Relaxed surfaces of Ta3N6Sc2K (P-6m2)

Miller indices refer to the conventional cell with roughly a = 3.1 Å, c = 17.1 Å. A slab's termination, or an adsorbate's site, needn't be the most stable one. Unless it was free, the lattice is the bulk crystal's, which may come from another functional.

A (0001) slab (2 K, 12 N, 4 Sc and 6 Ta atoms, net moment 2.7 μB), relaxed in r2SCAN:
24
Lattice="3.073 0 0 0 5.3225 0 0 0 32.6551" pbc="T T F"
K 0 0.007 7.923
N 1.536 0.885 9.87
N 0 3.586 9.892
Ta 0 1.791 10.956
Ta 1.536 4.42 10.985
N 1.536 0.883 12.387
N 0 3.541 12.407
Sc 1.536 2.653 13.678
Sc 0 5.316 13.68
N 0 1.768 15.005
N 1.536 4.43 15.006
Ta 1.536 0.882 16.328
Ta 0 3.543 16.327
N 0 1.769 17.649
N 1.536 4.429 17.65
Sc 1.536 2.655 18.975
Sc 0 5.314 18.977
N 1.536 0.88 20.248
N 0 3.544 20.268
Ta 0 1.758 21.67
Ta 1.536 4.452 21.699
N 1.536 0.925 22.763
N 0 3.546 22.785
K 1.536 2.668 24.732

A (10-12) slab (5 K, 30 N, 10 Sc and 15 Ta atoms, net moment 0.9 μB), relaxed in r2SCAN with the first 27 atoms held:
60
Lattice="3.073 0 0 0 17.9045 0 0 0 29.4337" pbc="T T F"
N 0 8.044 12.11
Ta 0 2.464 12.231
K 1.536 5.788 12.337
N 1.536 0.854 12.659
N 1.536 13.215 12.791
N 0 10.458 12.862
Sc 0 17.27 13.124
N 1.536 3.268 13.41
N 1.536 15.738 13.577
Ta 0 14.213 14.031
Ta 0 8.584 14.137
Sc 1.536 11.419 14.09
N 1.536 7.253 14.651
Ta 1.536 1.673 14.772
K 0 4.997 14.878
N 0 0.063 15.2
N 0 12.424 15.332
N 1.536 9.667 15.403
Sc 1.536 16.478 15.665
N 0 2.476 15.951
N 0 14.946 16.118
Sc 0 10.628 16.631
Ta 1.536 13.421 16.572
Ta 1.536 7.793 16.678
N 0 6.462 17.192
Ta 0 0.882 17.313
K 1.536 4.206 17.419
N 0 11.809 8.075
Sc 1.536 12.902 8.974
Ta 0 10.265 9.201
K 0 6.819 9.307
N 1.536 8.967 9.258
Ta 1.536 3.133 9.876
N 0 1.632 10.026
N 0 13.971 10.276
N 1.536 11.269 10.421
Sc 1.536 0.126 10.628
N 0 4.205 10.581
N 0 16.543 11.051
Ta 1.536 15.004 11.456
Sc 0 12.243 11.595
Ta 1.536 9.384 11.673
N 1.536 17.211 17.727
N 1.536 11.631 17.898
N 0 8.86 17.99
Sc 0 15.753 18.203
N 1.536 1.65 18.583
N 1.536 14.193 18.663
Ta 0 6.896 19.13
Ta 0 12.675 19.073
Sc 1.536 9.839 19.244
N 1.536 5.9 19.757
Ta 1.536 0.238 20.074
N 0 16.373 20.254
N 0 10.893 20.454
K 0 3.54 20.55
Sc 1.536 14.968 20.713
N 0 0.987 20.976
N 0 13.428 21.225
Ta 1.536 11.982 21.424

A (10-11) slab (4 K, 24 N, 8 Sc and 12 Ta atoms, net moment 0.2 μB), relaxed in r2SCAN with the first 20 atoms held:
48
Lattice="3.073 0 0 1.5365 17.301 0 0 0 27.7767" pbc="T T F"
K 3.073 7.627 11.67
Ta 1.536 4.324 12.053
Ta 1.536 16.209 12.108
Sc 3.073 13.455 12.577
N 3.073 2.794 12.713
Ta 1.536 10.658 13.039
N 3.073 5.292 13.102
Sc 1.536 1.39 13.392
N 3.073 9.416 13.744
N 1.536 14.631 13.658
N 3.073 11.915 14.133
N 1.536 17.242 14.064
K 1.536 7.218 14.299
Ta 3.073 3.914 14.683
Ta 3.073 15.8 14.737
Sc 1.536 13.046 15.207
N 1.536 2.384 15.342
N 1.536 4.883 15.731
Ta 3.073 10.248 15.669
Sc 3.073 0.98 16.022
Ta 1.536 11.56 8.037
N 3.073 10.305 8.176
K 1.536 8.15 8.522
N 3.073 12.849 8.822
Ta 3.073 4.638 9.62
N 1.536 3.177 10
Sc 1.536 13.918 9.998
N 1.536 5.805 10.159
Ta 3.073 11.086 10.478
Sc 3.073 1.776 10.815
N 1.536 9.812 11.056
N 3.073 15.036 11.055
N 1.536 0.369 11.46
N 1.536 12.359 11.473
N 1.536 9.116 16.216
N 3.073 14.234 16.291
N 3.073 16.857 16.701
N 1.536 11.643 16.772
Ta 1.536 15.422 17.327
Ta 1.536 3.654 17.435
K 3.073 7.023 17.357
Sc 3.073 12.677 17.805
N 3.073 1.931 17.949
N 3.073 4.54 18.196
Sc 1.536 0.627 18.618
N 1.536 13.84 18.953
N 1.536 16.459 19.347
Ta 3.073 15.058 19.757

A (10-10) slab (4 K, 24 N, 8 Sc and 12 Ta atoms, net moment 0.6 μB), relaxed in r2SCAN with the first 24 atoms held:
48
Lattice="3.073 0 0 0 17.0951 0 0 0 27.0921" pbc="T T F"
Ta 1.536 0 11.328
N 1.536 3.932 11.328
N 1.536 6.46 11.328
N 1.536 10.635 11.328
N 1.536 13.163 11.328
Sc 0 2.649 12.215
K 0 8.548 12.215
Sc 0 14.446 12.215
N 1.536 1.321 13.103
Ta 1.536 5.342 13.103
Ta 1.536 11.753 13.103
N 1.536 15.774 13.103
Ta 0 0 13.99
N 0 3.932 13.99
N 0 6.46 13.99
N 0 10.635 13.99
N 0 13.163 13.99
Sc 1.536 2.649 14.877
K 1.536 8.548 14.877
Sc 1.536 14.446 14.877
N 0 1.321 15.764
Ta 0 5.342 15.764
Ta 0 11.753 15.764
N 0 15.774 15.764
Ta 1.536 5.224 8.048
Ta 1.536 11.871 8.048
N 0 6.409 8.41
N 0 10.686 8.41
N 0 3.811 8.617
N 0 13.284 8.617
K 1.536 8.548 9.077
Sc 1.536 2.603 9.607
Sc 1.536 14.492 9.607
N 0 1.328 10.476
Ta 0 5.314 10.524
Ta 0 11.782 10.524
N 0 15.768 10.476
N 1.536 6.406 16.481
N 1.536 10.689 16.481
Ta 1.536 0 16.605
N 1.536 3.819 16.629
N 1.536 13.277 16.629
Sc 0 2.634 17.498
Sc 0 14.461 17.498
K 0 8.548 17.645
N 1.536 1.325 18.454
N 1.536 15.77 18.454
Ta 0 0 19.071

A (10-13) slab (5 K, 30 N, 10 Sc and 15 Ta atoms, net moment 1.6 μB), relaxed in r2SCAN with the first 21 atoms held:
60
Lattice="3.073 0 0 1.5365 18.8675 0 0 0 27.1915" pbc="T T F"
K 1.536 4.366 11.453
N 3.073 6.633 11.533
Sc 3.073 10.837 11.538
N 3.073 15.185 11.61
Ta 1.536 13.612 11.855
N 1.536 1.724 12.178
N 3.073 8.923 12.603
N 1.536 11.665 12.904
Ta 3.073 18.828 13.312
N 1.536 17.175 13.519
Ta 3.073 6.895 13.613
Sc 3.073 15.637 13.78
K 3.073 3.24 13.865
N 1.536 5.507 13.944
Sc 1.536 9.71 13.949
N 1.536 14.058 14.022
Ta 3.073 12.486 14.266
N 3.073 0.598 14.589
N 1.536 7.797 15.014
N 3.073 10.539 15.315
Ta 1.536 17.702 15.723
N 3.073 10.769 7.946
N 1.536 13.94 8.35
N 3.073 0.563 8.642
K 3.073 5.751 8.573
Ta 1.536 2.062 8.71
Sc 1.536 11.887 8.806
N 1.536 7.865 8.895
Ta 3.073 9.179 8.952
Sc 3.073 17.826 8.967
N 1.536 16.387 9.233
Ta 3.073 14.66 9.362
N 3.073 3.038 9.527
N 1.536 10.017 10.284
N 3.073 12.803 10.479
Ta 3.073 1.031 10.973
N 3.073 18.298 11.075
Ta 1.536 7.998 11.281
Sc 1.536 16.741 11.384
N 3.073 16.068 15.941
Ta 1.536 5.805 16.019
Sc 1.536 14.539 16.199
N 3.073 4.353 16.323
Sc 3.073 8.545 16.337
K 1.536 1.998 16.353
N 3.073 12.938 16.455
Ta 1.536 11.363 16.646
N 3.073 18.274 17.082
N 3.073 6.652 17.465
N 1.536 9.39 17.719
Ta 3.073 4.529 18.309
N 1.536 14.852 18.32
Ta 3.073 16.641 18.352
Sc 3.073 13.393 18.582
N 1.536 3.45 18.792
Sc 1.536 7.43 18.76
Ta 3.073 10.314 18.896
N 1.536 11.778 18.904
K 3.073 0.991 19.311
N 1.536 17.268 19.341
